Relaxed point defects in La2Ba2SrCu2Ti3O15 (Pc)

Each is one defect in a periodic cell, named by the atoms that it adds and removes. Nearby atoms may have rearranged, and its site needn't be the most stable one. Unless it was free, the lattice is the bulk crystal's, which may come from another functional.

One O vacancy (Ba32Cu32La32O239Sr16Ti48, net moment 0.2 μB), relaxed in r2SCAN+U:
399
Lattice="0 11.0612 0 0.0156 5.5306 -11.0422 -40.1942 0 -0.0137" pbc="T T T"
O -21.835 5.594 -11.004
O -18.428 5.58 -10.98
O -21.746 8.243 -10.981
O -18.454 8.236 -10.999
O -1.898 8.314 -11.032
O -29.701 8.395 -10.969
O -18.218 11.048 -11.038
O -13.975 11.053 -11.035
O -21.952 13.839 -11.034
O -13.947 13.819 -11.043
O -1.898 13.845 -11.032
O -29.709 13.921 -10.963
O -13.936 16.575 -11.042
O -9.665 8.392 -10.945
O -6.094 10.894 -10.886
O -9.662 13.923 -10.943
O -6.095 16.425 -10.886
O -25.836 10.821 -10.803
O -25.884 16.352 -10.804
O -27.919 6.736 -9.768
O -27.861 12.287 -9.769
O -3.931 6.786 -9.734
Cu -38.323 6.921 -9.68
O -36.064 6.897 -9.695
Ti -34.262 6.918 -9.68
Ti -29.943 6.914 -9.686
Ti -25.88 6.91 -9.665
Cu -21.861 6.911 -9.662
Cu -18.344 6.915 -9.657
O -15.893 6.92 -9.655
Ti -14.117 6.907 -9.661
O -11.687 6.86 -9.694
Ti -5.755 6.922 -9.661
Cu -1.922 6.914 -9.668
Sr -23.711 9.638 -9.675
Ba -36.381 9.68 -9.681
Ba -32.099 9.691 -9.687
La -27.905 9.72 -9.719
Ba -16.297 9.65 -9.661
Ba -11.996 9.672 -9.651
Sr -3.632 9.683 -9.668
La 0.006 9.669 -9.661
La -20.091 9.787 -9.676
O -3.931 12.317 -9.735
O -36.067 12.427 -9.695
Ti -34.267 12.449 -9.68
Ti -29.945 12.445 -9.687
Ti -25.842 12.437 -9.675
Cu -22.025 12.443 -9.664
O -20.129 12.395 -9.731
Cu -18.195 12.436 -9.664
Ti -14.185 12.438 -9.661
O -11.687 12.393 -9.695
Cu -1.922 12.444 -9.669
Cu -38.324 12.451 -9.68
Ti -5.755 12.452 -9.662
La -20.087 15.085 -9.681
Ba -36.38 15.212 -9.681
Ba -32.1 15.224 -9.688
La -27.907 15.24 -9.702
Sr -23.696 15.248 -9.674
Ba -16.304 15.236 -9.662
Ba -11.999 15.185 -9.65
Sr -3.632 15.214 -9.668
La 0.006 15.2 -9.661
Ti -9.848 6.914 -9.649
O -31.788 6.961 -9.646
O -24.097 7.029 -9.6
O -0.043 7.038 -9.591
O -7.78 7.092 -9.576
La -7.805 9.644 -9.623
Ti -9.849 12.445 -9.649
O -31.779 12.489 -9.645
O -15.986 12.456 -9.65
O -24.014 12.56 -9.602
O -7.779 12.622 -9.576
O -0.043 12.569 -9.591
La -7.804 15.175 -9.623
O -5.751 8.522 -8.519
O -26.165 13.999 -8.459
O -5.75 14.052 -8.518
O -29.761 5.43 -8.388
O -9.604 5.437 -8.372
O -21.781 5.561 -8.36
O -26.226 8.467 -8.445
O -29.745 10.966 -8.395
O -9.603 10.968 -8.373
O -38.407 5.539 -8.298
O -34.031 5.537 -8.297
O -13.921 5.523 -8.27
O -1.839 5.517 -8.303
O -18.451 5.579 -8.331
O -21.697 8.218 -8.323
O -18.47 8.248 -8.331
O -38.308 8.305 -8.307
O -34.062 8.305 -8.305
O -13.895 8.302 -8.277
O -1.995 8.283 -8.271
O -21.983 11.04 -8.302
O -1.839 11.048 -8.303
O -38.407 11.069 -8.298
O -34.03 11.068 -8.298
O -18.274 11.06 -8.276
O -13.958 11.061 -8.278
O -38.308 13.836 -8.307
O -34.063 13.835 -8.306
O -21.871 13.804 -8.264
O -18.32 13.825 -8.28
O -13.934 13.826 -8.284
O -1.995 13.814 -8.271
O -29.616 8.217 -8.209
O -9.773 8.189 -8.176
O -29.618 13.74 -8.208
O -9.772 13.718 -8.176
O -26.031 5.73 -8.059
O -5.972 5.734 -8.108
O -25.972 11.261 -8.06
O -5.973 11.264 -8.108
O -7.783 3.984 -7.026
O -0.047 4.03 -6.983
O -24.008 4.122 -7.041
O -24.015 9.517 -7.031
O -7.783 9.513 -7.024
O -0.047 9.56 -6.983
Cu -38.327 4.148 -6.924
O -31.785 4.103 -6.943
Cu -22.006 4.14 -6.906
Cu -18.232 4.142 -6.896
Ti -9.854 4.137 -6.894
Ti -5.76 4.147 -6.905
O -36.072 4.172 -6.909
Ti -34.271 4.151 -6.921
Ti -29.951 4.154 -6.918
Ti -25.85 4.155 -6.912
O -15.994 4.155 -6.934
Ti -14.182 4.153 -6.904
O -11.689 4.192 -6.87
Cu -1.925 4.154 -6.905
Ba -36.386 6.919 -6.924
Ba -32.106 6.908 -6.915
La -27.913 6.899 -6.91
Sr -23.726 6.902 -6.941
Ba -16.306 6.909 -6.927
Ba -12 6.919 -6.897
La -7.808 6.931 -6.899
Sr -3.648 6.915 -6.903
La -0.001 6.931 -6.919
O -31.776 9.632 -6.944
O -15.987 9.637 -6.929
Cu -38.327 9.679 -6.924
O -36.073 9.703 -6.909
Ti -34.273 9.682 -6.921
Ti -29.942 9.694 -6.918
Ti -25.851 9.678 -6.911
Cu -22.009 9.67 -6.912
Cu -18.238 9.679 -6.899
Ti -14.177 9.672 -6.903
O -11.69 9.735 -6.87
Ti -9.855 9.67 -6.893
Ti -5.76 9.678 -6.905
Cu -1.926 9.684 -6.905
Ba -32.107 12.438 -6.913
La -27.891 12.437 -6.908
Sr -23.752 12.45 -6.919
La -20.095 12.44 -6.86
Ba -16.28 12.438 -6.896
Sr -3.648 12.446 -6.904
Ba -36.387 12.451 -6.923
Ba -12.017 12.453 -6.904
La -7.808 12.462 -6.901
La -0.001 12.462 -6.919
O -20.135 4.139 -6.759
O -27.871 4.259 -6.781
O -3.935 4.272 -6.824
La -20.099 6.884 -6.794
O -20.14 9.825 -6.786
O -3.935 9.804 -6.825
O -27.869 9.852 -6.772
O -26.07 8.086 -5.71
O -5.883 8.1 -5.747
O -25.987 13.611 -5.725
O -5.887 13.631 -5.746
O -29.841 5.641 -5.642
O -9.524 5.613 -5.605
O -9.52 11.144 -5.605
O -29.868 11.174 -5.64
O -22.004 2.764 -5.499
O -1.905 2.783 -5.511
O -38.461 5.53 -5.537
O -34.017 5.532 -5.538
O -22.053 5.542 -5.544
O -18.234 5.529 -5.521
O -13.97 5.52 -5.519
O -1.747 5.552 -5.544
O -38.375 8.295 -5.546
O -34.046 8.297 -5.545
O -21.935 8.302 -5.514
O -18.305 8.285 -5.525
O -13.938 8.289 -5.526
O -1.906 8.314 -5.511
O -38.462 11.061 -5.537
O -34.016 11.063 -5.538
O -22.099 11.077 -5.531
O -18.214 11.061 -5.503
O -13.981 11.05 -5.516
O -1.746 11.082 -5.544
O -38.375 13.826 -5.546
O -34.045 13.826 -5.544
O -18.269 13.806 -5.508
O -13.957 13.822 -5.525
O -29.725 2.863 -5.434
O -9.669 2.861 -5.422
O -6.102 5.364 -5.365
O -29.688 8.39 -5.441
O -9.677 8.392 -5.422
O -6.102 10.894 -5.364
O -25.868 5.292 -5.29
O -25.822 10.822 -5.293
O -27.862 12.292 -4.279
Ba -36.39 4.15 -4.16
Ba -32.11 4.162 -4.166
La -27.915 4.179 -4.182
O -27.866 6.744 -4.196
O -20.153 6.821 -4.151
O -3.939 6.786 -4.213
Cu -38.331 6.921 -4.159
O -36.078 6.896 -4.175
Ti -34.278 6.918 -4.16
Ti -29.952 6.916 -4.162
Ti -25.851 6.902 -4.154
O -15.972 6.924 -4.153
O -11.698 6.86 -4.168
Ba -36.39 9.681 -4.159
Ba -32.108 9.693 -4.169
La -27.888 9.714 -4.188
O -3.939 12.318 -4.214
O -36.077 12.427 -4.174
Ti -34.277 12.449 -4.158
Ti -29.953 12.443 -4.168
O -20.152 12.359 -4.209
O -11.698 12.392 -4.176
Cu -38.331 12.451 -4.159
Sr -23.753 4.139 -4.133
La -20.096 4.15 -4.135
Ba -16.281 4.145 -4.141
Ba -12.014 4.132 -4.13
La -7.812 4.113 -4.102
La -0.002 4.139 -4.14
Sr -3.64 4.153 -4.147
Cu -22.042 6.908 -4.145
Cu -18.208 6.903 -4.145
Ti -14.177 6.906 -4.146
Ti -9.858 6.914 -4.126
Ti -5.763 6.922 -4.14
Cu -1.929 6.914 -4.147
O -31.784 6.964 -4.131
O -24.027 7.018 -4.124
O -0.051 7.038 -4.07
O -7.788 7.093 -4.059
La -7.814 9.644 -4.102
Sr -23.74 9.668 -4.135
La -20.092 9.676 -4.148
Ba -16.279 9.674 -4.143
Ba -12.015 9.662 -4.128
Sr -3.64 9.683 -4.147
La -0.002 9.669 -4.14
Ti -25.848 12.437 -4.145
Cu -22.042 12.44 -4.141
Cu -18.209 12.436 -4.142
Ti -14.178 12.437 -4.135
Ti -9.858 12.445 -4.13
Cu -1.93 12.444 -4.147
O -31.786 12.49 -4.116
O -15.974 12.454 -4.11
Ti -5.763 12.452 -4.14
O -7.788 12.621 -4.053
O -0.051 12.569 -4.07
O -24.026 12.538 -4.03
O -5.758 2.992 -2.997
O -5.759 8.522 -2.997
O -26.175 2.945 -2.941
O -29.775 5.429 -2.88
O -9.609 5.437 -2.852
O -26.137 8.477 -2.934
O -29.737 10.965 -2.876
O -9.616 10.968 -2.852
O -21.869 2.746 -2.75
O -38.316 2.774 -2.786
O -34.073 2.774 -2.785
O -18.338 2.761 -2.764
O -13.928 2.765 -2.759
O -38.415 5.539 -2.777
O -34.04 5.538 -2.778
O -22.045 5.519 -2.784
O -18.248 5.538 -2.772
O -13.968 5.527 -2.754
O -1.846 5.517 -2.782
O -38.316 8.305 -2.786
O -34.072 8.304 -2.786
O -21.927 8.261 -2.76
O -18.302 8.279 -2.785
O -13.946 8.298 -2.759
O -2.002 8.283 -2.75
O -21.977 11.044 -2.772
O -1.847 11.048 -2.782
O -38.415 11.069 -2.776
O -34.04 11.068 -2.778
O -18.275 11.062 -2.756
O -13.956 11.059 -2.752
O -29.611 2.68 -2.689
O -9.782 2.658 -2.656
O -2.003 2.753 -2.75
O -29.628 8.208 -2.689
O -9.779 8.186 -2.654
O -5.982 5.734 -2.587
O -5.978 11.265 -2.586
O -25.932 5.726 -2.531
O -26.013 11.257 -2.542
La -20.101 1.352 -1.49
O -7.791 3.982 -1.505
O -0.055 4.03 -1.461
O -7.791 9.515 -1.507
O -0.055 9.561 -1.461
Ba -36.394 1.388 -1.4
Ba -32.117 1.377 -1.39
La -27.924 1.355 -1.382
Ba -12.009 1.388 -1.388
La -7.816 1.401 -1.38
Sr -3.656 1.384 -1.382
La -0.009 1.401 -1.398
O -24.016 3.971 -1.394
Cu -38.335 4.148 -1.402
O -31.791 4.101 -1.428
Ti -25.855 4.142 -1.377
Cu -22.014 4.138 -1.383
Cu -18.24 4.148 -1.38
O -15.998 4.101 -1.369
Ti -14.187 4.139 -1.371
Ti -9.862 4.139 -1.375
Ti -5.768 4.147 -1.384
O -36.081 4.173 -1.388
Ti -34.281 4.151 -1.4
Ti -29.958 4.16 -1.402
O -11.697 4.204 -1.355
Cu -1.933 4.154 -1.384
O -20.143 4.307 -1.405
Ba -36.395 6.92 -1.402
Ba -32.115 6.907 -1.394
La -27.901 6.9 -1.398
Sr -23.758 6.918 -1.375
La -20.097 6.911 -1.418
Ba -16.283 6.906 -1.383
Ba -12.026 6.921 -1.383
La -7.816 6.931 -1.379
Sr -3.656 6.915 -1.382
La -0.009 6.931 -1.398
O -31.793 9.631 -1.436
O -24.014 9.649 -1.401
Cu -38.335 9.679 -1.402
O -36.079 9.702 -1.388
Ti -34.279 9.681 -1.401
Ti -29.958 9.685 -1.4
Ti -25.86 9.687 -1.371
Cu -22.009 9.666 -1.388
O -20.134 9.651 -1.419
Cu -18.228 9.671 -1.383
O -16.004 9.689 -1.365
Ti -14.19 9.684 -1.37
O -11.698 9.722 -1.353
Ti -9.862 9.668 -1.373
Ti -5.767 9.678 -1.384
Cu -1.933 9.684 -1.384
Sr -23.72 1.363 -1.343
Ba -16.316 1.378 -1.35
O -27.875 4.326 -1.288
O -3.943 4.273 -1.303
O -27.88 9.801 -1.266
O -3.943 9.803 -1.303
O -26.117 2.559 -0.189
O -5.893 2.57 -0.225
O -26.039 8.073 -0.204
O -5.894 8.101 -0.225
O -29.884 0.104 -0.128
O -9.529 0.082 -0.084
O -29.865 5.639 -0.122
O -9.529 5.613 -0.084
O -1.754 0.021 -0.023
O -38.382 2.765 -0.024
O -34.054 2.767 -0.024
O -13.921 2.764 -0.008
O -38.469 5.53 -0.016
O -34.024 5.531 -0.017
O -22.07 5.53 -0.011
O -1.754 5.552 -0.023
O -38.383 8.295 -0.025
O -34.051 8.296 -0.024
O -18.28 8.29 -0.009
O -38.469 11.061 -0.016
O -34.024 11.061 -0.018
